Relaxed structures: P-3m1 HfTe2(0001) on Cmc21 WP2(010)

8 cells of HfTe2(0001) on 7 of WP2(010), with [14-50] along [10-2]; the film is strained by +2.8% and −1.4% in the plane and −0.6% along its normal. The learned potential PET-MAD placed the film on the substrate, for up to three pairs of terminations. DFT then relaxed up to 6 Å on each side of the interface, with the rest of the substrate held and the rest of the film rigid, and the same atoms of each slab alone.

The interface (16 Hf, 84 P, 32 Te and 42 W atoms), relaxed in r2SCAN+rVV10:
174
Lattice="3.1716 9.9445 0 -9.5147 4.9722 0 0 0 43.2" pbc="T T F"
P -4.753 3.789 7.119
P -1.582 3.789 7.119
P -7.925 8.761 7.119
P -4.753 8.761 7.119
P -1.582 8.761 7.119
P 1.59 8.761 7.119
P -4.753 13.734 7.119
W -3.168 2.5 8.528
W 0.004 2.5 8.528
P -7.925 5.537 8.487
P -4.753 5.537 8.487
P -1.582 5.537 8.487
P 1.59 5.537 8.487
W -6.339 7.472 8.528
W -3.168 7.472 8.528
W 0.004 7.472 8.528
P -4.753 10.509 8.487
P -1.582 10.509 8.487
P 1.59 10.509 8.487
W -6.339 12.445 8.528
W -3.168 12.445 8.528
P -4.753 3.082 10.262
P -1.582 3.082 10.262
P -7.925 8.055 10.262
P -4.753 8.055 10.262
P -1.582 8.055 10.262
P 1.59 8.055 10.262
P -4.753 13.027 10.262
W -9.511 4.971 10.425
W -6.34 4.971 10.425
W -3.168 4.971 10.425
W 0.003 4.971 10.425
W -6.34 9.944 10.425
W -3.168 9.944 10.425
W 0.003 9.944 10.425
P -1.583 1.459 11.661
P -7.926 6.431 11.661
P -4.755 6.431 11.661
P -1.583 6.431 11.661
P 1.588 6.431 11.661
P -4.755 11.403 11.661
P -1.583 11.403 11.661
P -6.343 3.981 12.753
P -3.172 3.981 12.753
P 0 3.981 12.753
P -6.343 8.953 12.753
P -3.172 8.953 12.753
P 0 8.953 12.753
P -6.343 13.925 12.753
W -1.586 2.482 13.951
W -7.929 7.455 13.951
W -4.757 7.455 13.951
W -1.586 7.455 13.951
W 1.586 7.455 13.951
W -4.757 12.427 13.951
W -1.586 12.427 13.951
P 0 0.583 14.216
P -6.343 5.555 14.216
P -3.172 5.555 14.216
P 0 5.555 14.216
P -6.343 10.527 14.216
P -3.172 10.527 14.216
P 0 10.527 14.216
P -3.172 3.069 15.766
P 0 3.069 15.766
P -6.343 8.041 15.766
P -3.172 8.041 15.766
P 0 8.041 15.766
P -6.343 13.013 15.766
P -3.172 13.013 15.766
W -7.929 4.968 16.031
W -4.757 4.968 16.031
W -1.586 4.968 16.031
W -7.929 9.941 16.031
W -4.757 9.941 16.031
W -1.586 9.941 16.031
W 1.586 9.941 16.031
P 0 1.495 17.229
P -6.343 6.467 17.229
P -3.172 6.467 17.229
P 0 6.467 17.229
P -6.343 11.439 17.229
P -3.172 11.439 17.229
P 0 11.439 17.229
P -4.756 3.947 18.314
P -1.586 3.942 18.311
P -7.925 8.914 18.309
P -4.752 8.915 18.313
P -1.585 8.916 18.315
P 1.586 8.919 18.312
P -4.756 13.894 18.313
W -3.174 2.466 19.554
W 0.003 2.463 19.551
W -6.337 7.436 19.554
W -3.17 7.437 19.558
W -0.001 7.443 19.556
W -6.343 12.421 19.551
W -3.172 12.418 19.553
P -7.926 5.535 19.75
P -1.585 5.529 19.743
P 1.591 5.531 19.737
P -4.756 10.508 19.739
P -1.592 10.508 19.744
P 1.583 10.508 19.745
P -4.756 5.531 19.751
P -4.762 3.039 21.413
P -1.585 3.025 21.41
P -7.92 7.997 21.411
P -4.754 8.002 21.422
P -1.589 8.021 21.411
P 1.587 8.044 21.394
P -4.756 13.009 21.397
W -0.006 0.029 21.518
W -6.341 4.998 21.526
W -3.165 4.976 21.509
W 0.006 4.96 21.488
W -6.342 9.94 21.491
W -3.179 9.958 21.505
W -0.012 9.965 21.508
P -1.605 1.349 22.849
P -1.566 6.291 22.802
P 1.588 6.301 22.76
P -4.774 11.301 22.806
P -7.931 6.333 22.86
P -4.735 6.313 22.86
P -1.61 11.294 22.851
Te -0.848 3.193 25.808
Te -4.83 3.792 25.813
Te -6.405 7.561 25.836
Te -5.631 14.341 25.826
Te 1.502 6.334 25.945
Te -2.469 6.958 25.896
Te -0.081 10 25.873
Te -4.034 10.65 25.937
Hf -2.693 4.635 27.547
Hf -6.651 5.26 27.542
Hf -1.094 0.902 27.563
Hf 1.264 4.011 27.586
Hf -4.3 8.369 27.646
Hf -1.881 11.471 27.614
Hf -0.333 7.751 27.664
Hf -5.852 12.1 27.65
Te -2.907 2.356 29.306
Te -0.573 5.43 29.327
Te -4.525 6.049 29.312
Te -8.475 6.688 29.297
Te 1.83 8.591 29.346
Te -3.704 12.941 29.33
Te -2.147 9.194 29.366
Te -6.126 9.798 29.352
Te -0.791 3.168 32.593
Te -4.756 3.789 32.593
Te 1.587 6.276 32.593
Te -2.377 6.897 32.593
Te -6.341 7.519 32.593
Te 0.002 10.005 32.593
Te -3.963 10.626 32.593
Te -5.549 14.355 32.593
Hf -1.034 0.871 34.327
Hf -2.62 4.6 34.327
Hf -6.584 5.221 34.327
Hf -0.241 7.707 34.327
Hf -4.206 8.329 34.327
Hf -8.17 8.95 34.327
Hf -1.827 11.437 34.327
Hf -5.791 12.058 34.327
Te -2.859 2.318 36.067
Te -0.48 5.426 36.067
Te -4.445 6.047 36.067
Te -8.409 6.669 36.067
Te 1.899 8.533 36.067
Te -2.066 9.155 36.067
Te -6.03 9.777 36.067
Te -3.652 12.884 36.067

The strained slab of P-3m1 HfTe2(0001) alone (16 Hf and 32 Te atoms), relaxed in r2SCAN+rVV10:
48
Lattice="3.1716 9.9445 0 -9.5147 4.9722 0 0 0 24" pbc="T T F"
Te -0.873 3.188 6.874
Te -4.838 3.81 6.874
Te 1.505 6.296 6.874
Te -2.459 6.917 6.874
Te -6.424 7.54 6.874
Te -0.081 10.026 6.874
Te -4.045 10.646 6.874
Te -5.631 14.375 6.873
Hf -1.11 0.899 8.612
Hf 1.267 4.006 8.614
Hf -2.698 4.629 8.615
Hf -6.661 5.249 8.613
Hf -0.318 7.737 8.614
Hf -4.283 8.357 8.613
Hf -1.904 11.466 8.615
Hf -5.869 12.085 8.613
Te -2.941 2.343 10.348
Te -0.562 5.451 10.349
Te -4.528 6.074 10.348
Te -8.492 6.694 10.348
Te 1.816 8.559 10.348
Te -2.149 9.18 10.349
Te -6.112 9.802 10.348
Te -3.735 12.91 10.348
Te -0.782 3.164 13.652
Te -4.746 3.785 13.652
Te 1.597 6.271 13.652
Te -2.368 6.893 13.652
Te -6.332 7.514 13.652
Te 0.011 10.001 13.652
Te -3.953 10.622 13.652
Te -5.539 14.351 13.652
Hf -1.025 0.867 15.386
Hf -2.61 4.596 15.386
Hf -6.575 5.217 15.386
Hf -0.232 7.703 15.386
Hf -4.196 8.325 15.386
Hf -8.161 8.946 15.386
Hf -1.818 11.432 15.386
Hf -5.782 12.054 15.386
Te -2.849 2.314 17.127
Te -0.471 5.422 17.127
Te -4.435 6.043 17.127
Te -8.4 6.665 17.127
Te 1.908 8.529 17.127
Te -2.057 9.151 17.127
Te -6.021 9.772 17.127
Te -3.642 12.88 17.127
